Crystal record: Fe5NiSi2 (P-4m2)

This crystal was built from Fe5CoSi2 (P-4m2; itself a constructed crystal) by replacing Co by Ni.

The geometry is from PBEsol (VASP, 500 eV cutoff) under symmetry constraints. Values from the machine-learned potential SevenNet-l3i5 and r2SCAN (VASP) follow a separate relaxation.

Computing times, on virtual CPUs of a shared AMD EPYC server
Method | k-points | One run
PBEsol (VASP) | 10×10×7 | not given
r2SCAN (VASP) | 10×10×7 | not given
SevenNet-l3i5 | n/a | under 1 s on 1 CPU
PBEsol+DMFT (w2dynamics) | 12×12×8 | 15 min on 16 CPUs
One run is the wall time to compute the 8-atom cell from scratch, at fixed geometry with those k-points, plus any analysis of its bands, orbitals and charges, which differs between methods. DMFT's k-points and times are for primitive cells, which can have fewer atoms, and one run covers its bands and all the iterations of its loop.

The anisotropy is the energy with the spins across an axis, as a mean over such directions, less that with them along it. Here that axis is the crystal's main axis of symmetry. It is the spin-orbit part alone, with no dipolar or shape energy, for a perfectly ordered crystal at 0 K, from the magnetic force theorem on a finer k-mesh than the one listed (in the first method, 17×17×12). In tests on 17 metals, PBEsol gave the measured sign for 16, but came within a factor of two for only 10. The spins were started parallel, and another order may lie lower.

The crystal is tetragonal (P-4m2). Its primitive cell in extended XYZ format, in Å:
8
Lattice="2.771 0 2.771 2.771 0 -2.771 0 5.5629 0" pbc="T T T"
Si 1.386 4.164 -1.386
Si 1.386 1.399 1.386
Fe 0 0 0
Fe 2.771 0 0
Fe 2.771 2.781 0
Fe 1.386 1.348 -1.386
Fe 1.386 4.215 1.386
Ni 0 2.781 0

Property | Method and value
Formation energy (eV/atom) | PBEsol gives −0.394, SevenNet-l3i5 gives −0.397, r2SCAN gives −0.282
Spin moment per atom (μB) | PBEsol gives 1.18, r2SCAN gives 1.46
Volume per atom (Å³) | PBEsol gives 10.68, SevenNet-l3i5 gives 10.96, r2SCAN gives 11.08
Magnetocrystalline anisotropy (positive for an easy axis), in meV/atom | PBEsol gives 0.024

It has no band gap in PBEsol, and the states at the Fermi level are mainly Fe d. Dynamical mean-field theory (PBEsol+DMFT in w2dynamics; U = 6.6 eV and J = 0.82 eV on Fe d; U = 8.5 eV and J = 0.93 eV on Ni d) describes the paramagnet at 600 K. Such results depend on U and J. The paramagnet is a bad metal, in which d electrons of Fe scatter too strongly to form quasiparticles, so it has no mass enhancement. It has unscreened d moments of up to 2.3 μB.

At 0 K, SevenNet-l3i5 finds no imaginary vibration in a supercell of 64 atoms.